Relaxed structures from a DFT study of Zr on W's site in free-standing monolayer 2H-WSe2

They can include metastable forms and reference structures, such as a clean host or a free molecule. Learned potentials proposed many of the starting structures, and made any amorphous part.

A slab (Se72W35Zr, charge -2), relaxed in HSE06:
108
Lattice="19.7233 0 0 -9.8616 17.0809 0 0 0 19" pbc="T T F"
Se 6.576 1.897 7.841
Se 9.861 1.897 7.839
Se 13.147 1.896 7.839
Se 16.44 1.896 7.85
Se 0 1.997 7.793
Se 4.93 4.746 7.842
Se 8.217 4.745 7.84
Se 11.505 4.745 7.839
Se 14.793 4.747 7.84
Se -1.65 4.773 7.835
Se 1.651 4.772 7.836
Se -3.287 7.602 7.835
Se 0 7.602 7.837
Se 3.287 7.6 7.837
Se 6.573 7.592 7.841
Se 9.861 7.592 7.84
Se 13.149 7.593 7.839
Se -4.922 10.434 7.836
Se -1.64 10.44 7.836
Se 1.641 10.439 7.837
Se 4.922 10.433 7.837
Se 8.215 10.438 7.841
Se 11.507 10.438 7.841
Se -6.553 13.265 7.836
Se -3.277 13.279 7.837
Se 0.001 13.281 7.836
Se 3.278 13.279 7.837
Se 6.553 13.265 7.836
Se -8.13 16.082 7.793
Se -4.902 16.124 7.836
Se -1.635 16.126 7.836
Se 1.636 16.126 7.836
Se 4.903 16.123 7.835
Se 8.134 16.082 7.792
Se 3.284 1.895 7.852
Se 9.862 13.29 7.851
Zr 0.001 0 9.5
W 4.933 2.848 9.501
W 8.22 2.847 9.5
W 11.504 2.847 9.498
W 14.79 2.848 9.498
W -1.656 2.893 9.499
W 1.656 2.892 9.5
W -3.291 5.714 9.499
W 0 5.714 9.5
W 3.29 5.713 9.5
W 6.574 5.695 9.5
W 9.861 5.694 9.499
W 13.148 5.696 9.498
W -4.927 8.543 9.499
W -1.643 8.548 9.499
W 1.643 8.548 9.5
W 4.927 8.542 9.5
W 8.217 8.539 9.5
W 11.506 8.539 9.499
W -6.558 11.374 9.499
W -3.28 11.383 9.499
W 0 11.387 9.499
W 3.28 11.383 9.5
W 6.558 11.374 9.5
W 9.861 11.385 9.5
W -8.184 14.2 9.5
W -4.912 14.224 9.5
W -1.636 14.229 9.499
W 1.637 14.229 9.499
W 4.913 14.224 9.499
W 8.185 14.2 9.5
W -6.527 17.068 9.501
W -3.267 17.073 9.5
W 0.001 17.077 9.499
W 3.268 17.073 9.498
W 6.529 17.069 9.498
Se 3.284 1.895 11.15
Se 16.439 1.896 11.147
Se 9.861 13.29 11.149
Se 6.577 1.896 11.159
Se 9.862 1.897 11.158
Se 13.147 1.897 11.157
Se 0 1.997 11.207
Se 4.93 4.747 11.159
Se 8.218 4.745 11.159
Se 11.506 4.745 11.158
Se 14.793 4.747 11.157
Se -1.651 4.773 11.163
Se 1.65 4.772 11.164
Se -3.287 7.601 11.162
Se 0 7.602 11.162
Se 3.286 7.601 11.163
Se 6.573 7.592 11.159
Se 9.862 7.592 11.159
Se 13.15 7.592 11.158
Se -4.922 10.433 11.162
Se -1.64 10.44 11.162
Se 1.641 10.44 11.162
Se 4.922 10.434 11.163
Se 8.215 10.438 11.159
Se 11.507 10.438 11.158
Se -6.553 13.265 11.164
Se -3.277 13.279 11.161
Se 0.001 13.281 11.162
Se 3.278 13.279 11.162
Se 6.553 13.265 11.163
Se -8.131 16.082 11.208
Se -4.901 16.123 11.164
Se -1.634 16.126 11.163
Se 1.636 16.127 11.162
Se 4.903 16.124 11.163
Se 8.133 16.083 11.206

A slab (Se72W35Zr, charge +1, net moment 3 μB), relaxed in rev-vdW-DF2:
108
Lattice="19.8263 0 0 -9.9132 17.1701 0 0 0 19" pbc="T T F"
Se 3.301 1.904 7.831
Se 6.616 1.91 7.817
Se 9.914 1.91 7.812
Se 13.213 1.91 7.817
Se 16.528 1.904 7.832
Se 0.001 2.026 7.797
Se -1.665 4.822 7.806
Se 1.666 4.822 7.807
Se 4.962 4.773 7.818
Se 8.263 4.771 7.818
Se 11.564 4.771 7.817
Se 14.866 4.773 7.818
Se -3.308 7.645 7.814
Se 0.001 7.649 7.817
Se 3.309 7.644 7.815
Se 6.611 7.63 7.814
Se 9.913 7.63 7.818
Se 13.216 7.631 7.813
Se -4.946 10.483 7.814
Se -1.647 10.495 7.812
Se 1.649 10.495 7.812
Se 4.947 10.482 7.815
Se 8.26 10.486 7.819
Se 11.567 10.486 7.818
Se -6.569 13.316 7.806
Se -3.287 13.345 7.816
Se 0.001 13.349 7.812
Se 3.289 13.345 7.817
Se 6.57 13.316 7.807
Se 9.914 13.359 7.832
Se -8.155 16.155 7.796
Se -4.902 16.201 7.805
Se -1.637 16.212 7.813
Se 1.64 16.213 7.814
Se 4.905 16.201 7.806
Se 8.158 16.155 7.797
W 9.914 0.004 9.499
W -1.666 2.943 9.5
W 1.668 2.942 9.5
W 4.959 2.862 9.499
W 8.267 2.861 9.499
W 11.561 2.861 9.499
W 14.869 2.863 9.5
W -3.314 5.744 9.5
W 0.001 5.745 9.5
W 3.315 5.744 9.5
W 6.611 5.728 9.5
W 9.914 5.723 9.5
W 13.216 5.728 9.5
W -1.654 8.596 9.5
W 1.655 8.596 9.5
W 4.96 8.583 9.501
W 8.258 8.581 9.501
W 11.569 8.581 9.5
W 14.867 8.583 9.5
W -6.595 11.428 9.5
W -3.295 11.438 9.5
W 0.001 11.446 9.5
W 3.296 11.438 9.501
W 6.596 11.427 9.501
W 9.914 11.444 9.501
W -8.197 14.254 9.5
W -4.936 14.297 9.499
W -1.64 14.305 9.499
W 1.642 14.305 9.5
W 4.938 14.297 9.5
W 8.198 14.253 9.501
W -6.529 17.141 9.499
W 6.532 17.142 9.5
Zr -9.912 17.168 9.5
W -3.28 17.168 9.499
W 3.282 17.168 9.5
Se 3.301 1.904 11.168
Se 6.616 1.91 11.181
Se 9.914 1.91 11.186
Se 13.212 1.91 11.182
Se 16.528 1.905 11.167
Se 0.001 2.027 11.203
Se -1.665 4.822 11.194
Se 1.666 4.821 11.193
Se 4.962 4.772 11.182
Se 8.263 4.77 11.182
Se 11.564 4.77 11.182
Se 14.865 4.773 11.182
Se -3.308 7.645 11.186
Se 0.001 7.649 11.184
Se 3.309 7.644 11.186
Se 6.611 7.63 11.187
Se 9.914 7.629 11.182
Se 13.217 7.63 11.187
Se -4.946 10.483 11.186
Se -1.647 10.495 11.188
Se 1.648 10.495 11.188
Se 4.947 10.482 11.187
Se 8.261 10.486 11.183
Se 11.567 10.487 11.182
Se -6.568 13.316 11.194
Se -3.287 13.345 11.183
Se 0.001 13.35 11.187
Se 3.289 13.345 11.184
Se 6.57 13.316 11.194
Se 9.914 13.359 11.169
Se -8.155 16.155 11.203
Se -4.902 16.201 11.193
Se -1.637 16.213 11.185
Se 1.639 16.213 11.185
Se 4.904 16.201 11.194
Se 8.157 16.155 11.204

A slab (Se72W35Zr, net moment 2 μB), relaxed in rev-vdW-DF2:
108
Lattice="19.8263 0 0 -9.9132 17.1701 0 0 0 19" pbc="T T F"
Se 3.296 1.9 7.839
Se 6.612 1.909 7.819
Se 9.913 1.909 7.815
Se 13.214 1.909 7.818
Se 16.53 1.901 7.837
Se 0.001 2.015 7.804
Se -1.663 4.821 7.805
Se 1.664 4.822 7.804
Se 4.959 4.772 7.819
Se 8.262 4.77 7.82
Se 11.565 4.77 7.82
Se 14.868 4.772 7.818
Se -3.308 7.645 7.816
Se 0 7.649 7.818
Se 3.308 7.645 7.816
Se 6.61 7.631 7.818
Se 9.913 7.629 7.817
Se 13.217 7.631 7.817
Se -4.947 10.486 7.812
Se -1.649 10.496 7.815
Se 1.65 10.496 7.815
Se 4.948 10.486 7.812
Se 8.258 10.486 7.819
Se 11.568 10.486 7.82
Se -6.589 13.329 7.821
Se -3.293 13.346 7.817
Se 3.293 13.346 7.816
Se 6.59 13.329 7.821
Se 9.914 13.344 7.82
Se 0 13.35 7.813
Se -8.163 16.163 7.778
Se -4.909 16.2 7.804
Se -1.641 16.212 7.817
Se 1.642 16.212 7.817
Se 4.911 16.2 7.805
Se 8.165 16.164 7.778
W 9.913 0.003 9.5
W -1.66 2.946 9.5
W 1.659 2.948 9.5
W 4.959 2.863 9.5
W 8.265 2.86 9.5
W 11.561 2.86 9.5
W 14.867 2.863 9.5
W -3.312 5.743 9.5
W 0.001 5.745 9.5
W 3.312 5.743 9.5
W 6.608 5.726 9.5
W 9.913 5.724 9.5
W 13.218 5.726 9.5
W -4.957 8.588 9.5
W -1.654 8.596 9.5
W 1.654 8.596 9.5
W 4.957 8.589 9.5
W 8.262 8.58 9.5
W 11.564 8.58 9.5
W -6.591 11.426 9.5
W -3.3 11.44 9.5
W 0 11.448 9.5
W 3.3 11.44 9.5
W 6.591 11.425 9.5
W 9.913 11.439 9.5
W -4.937 14.302 9.5
W -1.643 14.302 9.5
W 1.644 14.302 9.499
W 4.937 14.301 9.499
W 8.246 14.272 9.5
W 11.581 14.27 9.5
W -6.534 17.133 9.5
W 6.537 17.135 9.5
Zr 9.916 17.124 9.5
W -3.288 17.167 9.5
W 3.288 17.168 9.499
Se 3.296 1.9 11.161
Se 6.612 1.909 11.181
Se 9.914 1.908 11.185
Se 13.214 1.909 11.181
Se 16.53 1.901 11.162
Se 0 2.015 11.196
Se -1.663 4.821 11.195
Se 1.663 4.821 11.196
Se 4.959 4.772 11.182
Se 8.262 4.77 11.18
Se 11.565 4.77 11.18
Se 14.868 4.772 11.181
Se -3.308 7.645 11.184
Se 0 7.649 11.182
Se 3.308 7.645 11.184
Se 6.61 7.631 11.182
Se 9.913 7.629 11.183
Se 13.217 7.631 11.182
Se -4.947 10.486 11.188
Se -1.649 10.496 11.185
Se 1.65 10.497 11.185
Se 4.948 10.486 11.188
Se 8.258 10.486 11.18
Se 11.568 10.486 11.18
Se -6.589 13.329 11.18
Se -3.293 13.346 11.183
Se 3.293 13.346 11.183
Se 6.59 13.329 11.179
Se 9.913 13.344 11.18
Se 0 13.35 11.186
Se -8.163 16.163 11.222
Se -4.909 16.2 11.196
Se -1.641 16.212 11.182
Se 1.642 16.212 11.182
Se 4.911 16.2 11.194
Se 8.165 16.164 11.221

A slab (Se72W35Zr, charge -1, net moment 1 μB), relaxed in rev-vdW-DF2:
108
Lattice="19.8263 0 0 -9.9132 17.1701 0 0 0 19" pbc="T T F"
Se 3.309 1.908 7.823
Se 6.614 1.907 7.819
Se 9.914 1.907 7.817
Se 13.219 1.906 7.819
Se 16.542 1.896 7.848
Se -0.001 2.008 7.789
Se -1.659 4.819 7.8
Se 1.662 4.799 7.818
Se 4.958 4.772 7.821
Se 8.263 4.77 7.818
Se 11.567 4.768 7.821
Se 14.872 4.769 7.819
Se -3.305 7.643 7.818
Se 0.003 7.646 7.817
Se 3.306 7.642 7.813
Se 6.609 7.631 7.819
Se 9.914 7.63 7.818
Se 13.219 7.631 7.817
Se -4.949 10.49 7.814
Se -1.65 10.497 7.814
Se 1.649 10.495 7.816
Se 4.948 10.486 7.813
Se 8.26 10.49 7.821
Se 11.569 10.488 7.819
Se -6.593 13.336 7.82
Se -3.296 13.35 7.815
Se 3.293 13.345 7.817
Se 6.588 13.331 7.818
Se -0.002 13.351 7.815
Se 9.915 13.35 7.823
Se -8.176 16.167 7.757
Se -4.932 16.212 7.82
Se -1.645 16.211 7.814
Se 1.642 16.211 7.818
Se 4.911 16.197 7.8
Se 8.174 16.167 7.789
W 1.676 2.901 9.5
W 4.962 2.861 9.499
W 8.265 2.863 9.499
W 11.566 2.857 9.499
W 14.87 2.862 9.499
W -1.642 2.954 9.499
W -3.306 5.738 9.499
W -0.005 5.744 9.499
W 3.31 5.748 9.499
W 6.612 5.724 9.499
W 9.914 5.723 9.499
W 13.222 5.725 9.499
W -4.956 8.589 9.499
W -1.65 8.596 9.499
W 1.656 8.593 9.499
W 4.954 8.587 9.499
W 8.262 8.582 9.499
W 11.567 8.581 9.499
W -6.595 11.431 9.499
W -3.298 11.444 9.499
W -0.001 11.447 9.499
W 3.3 11.44 9.499
W 6.59 11.43 9.499
W 9.917 11.442 9.499
W -8.243 14.281 9.5
W -4.94 14.299 9.499
W -1.647 14.305 9.499
W 1.643 14.301 9.499
W 4.936 14.302 9.499
W 8.239 14.268 9.5
Zr -9.873 17.147 9.501
W 6.534 17.115 9.5
W -6.576 17.168 9.499
W -3.284 17.166 9.499
W -0.003 17.168 9.499
W 3.291 17.164 9.499
Se 3.309 1.909 11.176
Se 6.614 1.907 11.179
Se 9.914 1.907 11.18
Se 13.219 1.906 11.18
Se 16.542 1.896 11.151
Se -0.001 2.009 11.211
Se -1.659 4.82 11.199
Se 1.662 4.8 11.181
Se 4.958 4.772 11.178
Se 8.263 4.77 11.18
Se 11.567 4.768 11.177
Se 14.872 4.769 11.18
Se -3.305 7.643 11.18
Se 0.003 7.646 11.181
Se 3.306 7.643 11.186
Se 6.609 7.631 11.179
Se 9.914 7.63 11.18
Se 13.219 7.631 11.18
Se -4.949 10.489 11.183
Se -1.65 10.497 11.183
Se 1.649 10.495 11.182
Se 4.948 10.486 11.186
Se 8.259 10.49 11.178
Se 11.569 10.488 11.18
Se -6.593 13.335 11.179
Se -3.296 13.35 11.183
Se 3.293 13.345 11.181
Se 6.588 13.331 11.181
Se 9.915 13.35 11.176
Se -0.002 13.351 11.183
Se -8.175 16.166 11.243
Se -4.932 16.212 11.179
Se -1.645 16.211 11.184
Se 1.641 16.211 11.18
Se 4.91 16.197 11.199
Se 8.173 16.166 11.211

A slab (Se72W35Zr, charge -2), relaxed in rev-vdW-DF2:
108
Lattice="19.8263 0 0 -9.9132 17.1701 0 0 0 19" pbc="T T F"
Se 3.298 1.904 7.832
Se 6.609 1.906 7.821
Se 9.913 1.906 7.82
Se 13.218 1.905 7.821
Se 16.529 1.903 7.832
Se 0.001 2.003 7.774
Se -1.658 4.798 7.814
Se 1.658 4.798 7.815
Se 4.954 4.77 7.821
Se 8.26 4.769 7.82
Se 11.566 4.769 7.82
Se 14.872 4.771 7.82
Se -3.303 7.641 7.815
Se 0 7.643 7.816
Se 3.303 7.64 7.816
Se 6.606 7.632 7.82
Se 9.913 7.632 7.82
Se 13.219 7.633 7.819
Se -4.948 10.489 7.815
Se -1.648 10.495 7.815
Se 1.649 10.495 7.816
Se 4.947 10.489 7.816
Se 8.259 10.495 7.821
Se 11.567 10.495 7.821
Se -6.587 13.336 7.815
Se -3.294 13.349 7.816
Se 3.295 13.349 7.817
Se 6.587 13.336 7.816
Se 0.001 13.351 7.815
Se 9.913 13.363 7.831
Se -8.178 16.169 7.775
Se -4.928 16.207 7.814
Se -1.644 16.21 7.816
Se 1.645 16.21 7.816
Se 4.929 16.207 7.815
Se 8.179 16.169 7.775
Zr 0.001 0.001 9.501
W -1.659 2.909 9.499
W 1.659 2.908 9.5
W 4.957 2.862 9.5
W 8.262 2.86 9.499
W 11.565 2.86 9.499
W 14.869 2.862 9.499
W -3.306 5.744 9.498
W 0 5.744 9.499
W 3.306 5.743 9.499
W 6.607 5.725 9.499
W 9.913 5.724 9.499
W 13.219 5.725 9.498
W -4.952 8.588 9.498
W -1.651 8.594 9.498
W 1.651 8.593 9.499
W 4.951 8.588 9.499
W 8.259 8.585 9.499
W 11.566 8.585 9.499
W -6.592 11.435 9.499
W -3.297 11.443 9.498
W 0 11.447 9.499
W 3.297 11.443 9.499
W 6.591 11.435 9.5
W 9.913 11.447 9.499
W -8.225 14.279 9.5
W -4.938 14.299 9.499
W -1.645 14.303 9.499
W 1.645 14.303 9.499
W 4.938 14.299 9.5
W 8.226 14.278 9.5
W -6.563 17.153 9.5
W -3.286 17.161 9.499
W 0 17.165 9.499
W 3.287 17.161 9.5
W 6.564 17.153 9.5
Se 3.298 1.904 11.168
Se 6.609 1.905 11.178
Se 9.913 1.906 11.178
Se 13.218 1.906 11.178
Se 16.528 1.904 11.167
Se 0 2.004 11.226
Se -1.659 4.799 11.184
Se 1.658 4.798 11.184
Se 4.955 4.771 11.178
Se 8.26 4.769 11.177
Se 11.566 4.769 11.177
Se 14.872 4.771 11.177
Se -3.304 7.641 11.181
Se 0 7.643 11.181
Se 3.303 7.641 11.182
Se 6.607 7.632 11.178
Se 9.913 7.632 11.178
Se 13.219 7.633 11.177
Se -4.947 10.489 11.182
Se -1.649 10.495 11.182
Se 1.649 10.494 11.182
Se 4.947 10.489 11.183
Se 8.259 10.494 11.178
Se 11.568 10.494 11.177
Se -6.586 13.335 11.183
Se -3.294 13.348 11.181
Se 3.294 13.348 11.182
Se 6.587 13.335 11.184
Se 0 13.35 11.182
Se 9.913 13.362 11.169
Se -8.177 16.168 11.226
Se -4.928 16.207 11.185
Se -1.644 16.21 11.182
Se 1.644 16.21 11.182
Se 4.929 16.207 11.185
Se 8.179 16.169 11.226
